Relaxed surfaces of Ni2PtGa3 (P212121)

Miller indices refer to the conventional cell with roughly a = 4.7 Å, b = 4.7 Å, c = 14.2 Å. A slab's termination, or an adsorbate's site, needn't be the most stable one. Unless it was free, the lattice is the bulk crystal's, which may come from another functional.

A (012) slab (36 Ga, 24 Ni and 12 Pt atoms), relaxed in r2SCAN:
72
Lattice="4.7469 0 0 0 17.0387 0 0 0 25.9549" pbc="T T F"
Ga 1.728 0.972 7.093
Ga 0.727 15.26 7.223
Pt 4.117 0.285 7.621
Ga 3.022 12.12 7.836
Pt 0.619 12.881 7.785
Ni 3.051 14.623 7.872
Ni 1.648 10.143 8.17
Ga 4.008 9.384 8.308
Ga 0.586 4.793 8.53
Ga 1.772 7.789 8.452
Ni 0.7 2.422 8.925
Ni 4.125 6.939 9.037
Ni 2.982 4.262 9.131
Ni 1.733 16.718 9.201
Ga 3.074 1.861 9.312
Ga 3.944 15.921 9.656
Ga 1.707 14.128 9.754
Ga 0.669 11.459 9.887
Ni 4.036 13.402 10.268
Ni 0.687 9.024 10.38
Pt 1.697 6.343 10.487
Pt 3.02 10.706 10.48
Ga 0.851 0.962 11.009
Ga 1.628 3.734 10.998
Ga 4.019 5.46 10.997
Ga 3.208 8.275 11.01
Pt 4.062 2.867 11.463
Ni 3.053 0.189 11.639
Pt 0.69 15.541 11.604
Ni 1.712 12.829 11.81
Ga 3.113 14.787 12.198
Ga 4.087 12.04 12.319
Ga 1.548 10.338 12.443
Ga 0.692 7.491 12.505
Ni 0.689 5.051 12.925
Ni 4.074 9.466 12.934
Ni 1.701 2.328 13.021
Ni 3.063 6.742 13.029
Ga 3.065 4.302 13.45
Ga 3.922 1.455 13.512
Ga 1.714 16.792 13.636
Ga 0.74 14.045 13.756
Ni 4.086 16.003 14.145
Ni 0.679 11.604 14.315
Pt 3.064 13.291 14.351
Pt 1.688 8.926 14.492
Ga 0.835 3.518 14.945
Ga 3.225 10.831 14.946
Ga 1.645 6.333 14.957
Ga 4.001 8.059 14.957
Pt 0.647 1.087 15.475
Pt 4.07 5.45 15.468
Ni 3.06 2.769 15.575
Ni 1.663 15.429 15.687
Ga 3.042 0.334 16.068
Ga 4.08 14.704 16.201
Ga 1.571 12.911 16.299
Ga 0.7 9.932 16.643
Ni 0.609 7.531 16.824
Ni 4.107 12.114 16.754
Ni 1.751 4.854 16.917
Ni 3.074 9.371 17.03
Ga 2.959 7 17.425
Ga 4.145 4.004 17.503
Ga 1.634 2.409 17.646
Ni 4.022 1.65 17.785
Ni 0.678 14.209 18.083
Ga 0.648 16.712 18.119
Pt 2.992 15.95 18.17
Pt 1.743 11.508 18.334
Ga 3.101 13.572 18.732
Ga 4.101 10.821 18.861

A (013) slab (48 Ga, 32 Ni and 16 Pt atoms), relaxed in r2SCAN:
96
Lattice="4.7469 0 0 0 20.0487 0 0 0 27.191" pbc="T T F"
Ga 1.756 1.493 7.155
Ga 1.644 8.102 7.166
Ga 1.808 14.446 7.351
Ga 0.46 12.052 7.553
Pt 4.146 0.936 7.797
Ga 0.573 5.499 7.792
Ga 0.726 18.865 7.784
Ni 4.06 7.591 7.917
Ni 4.178 14.228 7.973
Pt 2.831 11.931 8.385
Ni 2.956 5.187 8.508
Pt 0.733 16.522 8.55
Ni 3.049 18.45 8.54
Ni 0.74 3.284 8.674
Ni 0.76 9.953 8.683
Ga 3.11 2.852 9.11
Ga 3.209 9.544 9.136
Ga 3.142 16.111 9.24
Ni 1.744 0.7 9.474
Pt 1.739 7.454 9.585
Ni 1.669 14.068 9.694
Ga 4.05 6.691 10.138
Ga 3.944 20.033 10.068
Ga 4.034 13.337 10.159
Ga 1.475 11.689 10.439
Ga 1.677 18.281 10.442
Ga 1.633 4.99 10.463
Ga 0.869 2.29 11.006
Pt 4.066 4.234 11.066
Ga 0.615 9.012 11.123
Ni 3.986 10.977 11.087
Ga 0.702 15.722 11.081
Ni 4.072 17.687 11.099
Ni 3.071 1.651 11.764
Ni 3.021 8.368 11.821
Pt 3.039 15.105 11.814
Pt 0.707 20.03 12.043
Ni 0.68 6.683 12.116
Ni 0.698 13.402 12.132
Ni 1.714 4.025 12.736
Ga 3.05 6.061 12.715
Pt 1.707 10.772 12.743
Ni 1.725 17.432 12.736
Ga 3.185 12.792 12.806
Ga 3.124 19.43 12.756
Ga 3.946 3.264 13.356
Ga 4.02 10.016 13.384
Ga 4.098 16.756 13.394
Ga 1.725 1.619 13.797
Ga 1.646 8.359 13.807
Ga 1.573 15.111 13.835
Ga 0.811 5.583 14.385
Pt 4.08 7.603 14.449
Ga 0.75 18.994 14.435
Ni 4.098 0.943 14.455
Ga 0.676 12.314 14.476
Ni 4.087 14.35 14.455
Ni 3.072 4.973 15.059
Ni 3.053 11.691 15.075
Pt 3.08 18.393 15.148
Pt 0.666 3.27 15.377
Ni 0.648 10.006 15.37
Ni 0.697 16.724 15.427
Ni 1.699 0.687 16.092
Ga 3.075 2.653 16.11
Ni 1.613 7.398 16.104
Ga 2.989 9.363 16.068
Pt 1.692 14.14 16.125
Ga 3.242 16.084 16.185
Ga 4.05 0.094 16.749
Ga 4.006 13.385 16.728
Ga 3.848 6.686 16.752
Ga 1.661 5.038 17.032
Ga 1.676 11.684 17.053
Ga 1.57 18.39 17.123
Ni 4.043 4.307 17.497
Pt 4.113 10.921 17.606
Ni 4.118 17.675 17.717
Ga 0.768 2.264 17.951
Ga 0.836 8.831 18.055
Ga 0.737 15.523 18.081
Ni 3.134 8.422 18.508
Ni 3.113 15.091 18.517
Pt 3.106 1.853 18.641
Ni 0.583 13.187 18.683
Ni 0.675 19.973 18.651
Pt 0.457 6.444 18.806
Ni 1.805 4.147 19.218
Ni 1.687 10.784 19.274
Ga 2.947 12.875 19.399
Pt 1.772 17.439 19.394
Ga 3.1 19.559 19.407
Ga 2.834 6.323 19.638
Ga 4.182 3.929 19.84
Ga 4.018 10.273 20.025
Ga 4.13 16.882 20.036
